Relaxed structures: Fm-3m NaF(100) on Fm-3m MnS(100)

5 cells of NaF(100) on 2 of MnS(100), with [031] along [01-1]; the film is strained by +1.5% and +1.0% in the plane and −0.2% along its normal. The learned potential PET-MAD placed the film on the substrate, for up to three pairs of terminations. DFT then relaxed up to 6 Å on each side of the interface, with the rest of the substrate held and the rest of the film rigid, and the same atoms of each slab alone.

The interface (40 F, 28 Mn, 40 Na and 28 S atoms), relaxed in r2SCAN+rVV10:
136
Lattice="0 7.261 0 -7.2921 0 0 0 0 48" pbc="T T F"
S -5.47 1.75 6.736
S -1.824 1.75 6.736
S -5.47 5.382 6.736
S -1.824 5.382 6.736
Mn -3.648 3.568 6.924
Mn -0.002 3.568 6.924
Mn -3.648 7.199 6.921
Mn -0.002 7.199 6.921
Mn -5.47 1.754 9.356
Mn -1.824 1.754 9.356
S -3.646 3.567 9.44
S 0 3.567 9.44
Mn -5.47 5.384 9.355
Mn -1.824 5.384 9.355
S -3.646 7.198 9.438
S 0 7.198 9.438
S -5.469 1.753 12.012
S -1.823 1.753 12.012
Mn -3.646 3.568 12.012
Mn 0 3.568 12.012
S -5.469 5.383 12.012
S -1.823 5.383 12.012
Mn -3.646 7.199 12.012
Mn 0 7.199 12.012
Mn -5.469 1.768 14.585
Mn -1.823 1.768 14.585
S -3.646 3.584 14.585
S 0 3.584 14.585
Mn -5.469 5.399 14.585
Mn -1.823 5.399 14.585
S -3.646 7.214 14.585
S 0 7.214 14.585
S -5.469 1.784 17.157
S -1.823 1.784 17.157
Mn -3.646 3.599 17.157
Mn 0 3.599 17.157
S -5.469 5.415 17.157
S -1.823 5.415 17.157
Mn -3.646 7.23 17.157
Mn 0 7.23 17.157
S -7.289 7.211 19.681
S -3.649 7.221 19.679
Mn -5.47 1.78 19.813
Mn -1.812 1.773 19.786
S -3.646 3.577 19.751
S -0.004 3.587 19.752
Mn -5.47 5.357 19.799
Mn -1.836 5.368 19.777
Mn -7.284 0.039 22.105
Mn -3.648 0.042 22.103
Mn -3.623 3.577 22.328
Mn -0.043 3.753 22.325
S -1.89 5.486 22.347
S -5.447 1.802 22.376
S -1.766 1.799 22.351
S -5.493 5.465 22.367
F -3.371 2.991 24.992
F -0.35 4.235 24.994
Na -1.15 2.094 25.204
Na -2.594 5.132 25.208
Na -4.111 0.734 25.296
Na -5.508 3.605 25.254
Na -6.934 6.472 25.296
F -1.879 7.242 25.331
F -6.28 1.392 25.388
F -4.758 5.816 25.4
F -1.172 2.172 27.537
Na -3.335 2.902 27.546
Na -0.401 4.303 27.541
F -2.566 5.036 27.537
F -4.051 0.742 27.577
Na -6.27 1.409 27.592
F -5.514 3.601 27.552
Na -4.766 5.795 27.597
F -6.986 6.466 27.576
Na -1.872 7.235 27.567
Na -1.15 2.15 29.841
F -3.331 2.885 29.844
Na -5.516 3.601 29.845
F -0.407 4.318 29.843
Na -2.587 5.053 29.841
F -1.87 7.233 29.846
Na -4.056 0.709 29.851
F -6.255 1.419 29.851
F -4.777 5.783 29.852
Na -6.977 6.495 29.851
F -4.057 0.696 32.132
Na -6.245 1.422 32.132
F -1.141 2.148 32.132
Na -3.328 2.874 32.132
F -5.516 3.6 32.132
Na -0.411 4.326 32.132
F -2.599 5.053 32.132
Na -4.787 5.779 32.132
F -6.974 6.505 32.132
Na -1.87 7.231 32.132
Na -4.057 0.696 34.401
F -6.245 1.422 34.401
Na -1.141 2.148 34.401
F -3.328 2.874 34.401
Na -5.516 3.6 34.401
F -0.411 4.326 34.401
Na -2.599 5.053 34.401
F -4.787 5.779 34.401
Na -6.974 6.505 34.401
F -1.87 7.231 34.401
F -4.057 0.696 36.669
Na -6.245 1.422 36.669
F -1.141 2.148 36.669
Na -3.328 2.874 36.669
F -5.516 3.6 36.669
Na -0.411 4.326 36.669
F -2.599 5.053 36.669
Na -4.787 5.779 36.669
F -6.974 6.505 36.669
Na -1.87 7.231 36.669
F -6.239 1.426 38.949
F -3.322 2.878 38.949
F -0.405 4.331 38.949
F -4.781 5.783 38.949
F -1.864 7.235 38.949
Na -4.051 0.7 38.954
Na -1.134 2.152 38.954
Na -5.51 3.604 38.954
Na -2.593 5.056 38.954
Na -6.968 6.508 38.954
Na -6.244 1.421 41.221
Na -3.328 2.873 41.221
Na -0.411 4.325 41.221
Na -4.786 5.778 41.221
Na -1.869 7.23 41.221
F -4.057 0.696 41.254
F -1.14 2.148 41.254
F -5.515 3.6 41.254
F -2.598 5.053 41.254
F -6.973 6.505 41.254

The strained slab of Fm-3m NaF(100) alone (40 F and 40 Na atoms), relaxed in r2SCAN+rVV10:
80
Lattice="0 7.261 0 -7.2921 0 0 0 0 30.24" pbc="T T F"
F -6.245 1.402 7.141
F -3.328 2.854 7.14
F -0.412 4.307 7.14
F -4.787 5.758 7.141
F -1.87 7.211 7.141
Na -4.057 0.675 7.158
Na -1.141 2.128 7.156
Na -5.517 3.58 7.158
Na -2.6 5.032 7.157
Na -6.974 6.485 7.158
F -4.059 0.677 9.431
Na -6.246 1.403 9.428
F -1.142 2.13 9.431
Na -3.329 2.854 9.428
F -5.517 3.582 9.432
Na -0.413 4.307 9.428
F -2.6 5.034 9.431
Na -4.789 5.76 9.427
F -6.975 6.486 9.432
Na -1.871 7.212 9.429
Na -4.059 0.676 11.713
F -6.246 1.404 11.712
Na -1.142 2.13 11.713
F -3.329 2.855 11.712
Na -5.517 3.582 11.713
F -0.413 4.308 11.712
Na -2.601 5.033 11.712
F -4.788 5.761 11.712
Na -6.976 6.486 11.713
F -1.871 7.213 11.712
F -4.059 0.678 13.993
Na -6.246 1.404 13.993
F -1.142 2.13 13.993
Na -3.329 2.856 13.993
F -5.517 3.582 13.993
Na -0.412 4.308 13.993
F -2.6 5.034 13.993
Na -4.788 5.76 13.993
F -6.975 6.486 13.993
Na -1.871 7.213 13.993
Na -4.059 0.678 16.261
F -6.246 1.404 16.261
Na -1.142 2.13 16.261
F -3.329 2.856 16.261
Na -5.517 3.582 16.261
F -0.412 4.308 16.261
Na -2.6 5.034 16.261
F -4.788 5.76 16.261
Na -6.975 6.486 16.261
F -1.871 7.213 16.261
F -4.059 0.678 18.53
Na -6.246 1.404 18.53
F -1.142 2.13 18.53
Na -3.329 2.856 18.53
F -5.517 3.582 18.53
Na -0.412 4.308 18.53
F -2.6 5.034 18.53
Na -4.788 5.76 18.53
F -6.975 6.486 18.53
Na -1.871 7.213 18.53
Na -4.052 0.681 20.815
F -6.24 1.408 20.81
Na -1.135 2.133 20.815
F -3.323 2.86 20.81
Na -5.511 3.586 20.815
F -0.406 4.312 20.81
Na -2.594 5.038 20.815
F -4.782 5.764 20.81
Na -6.969 6.49 20.815
F -1.865 7.217 20.81
F -4.058 0.678 23.114
Na -6.246 1.403 23.081
F -1.141 2.13 23.114
Na -3.329 2.855 23.081
F -5.516 3.582 23.114
Na -0.412 4.307 23.081
F -2.599 5.034 23.114
Na -4.787 5.759 23.081
F -6.974 6.487 23.114
Na -1.87 7.212 23.081
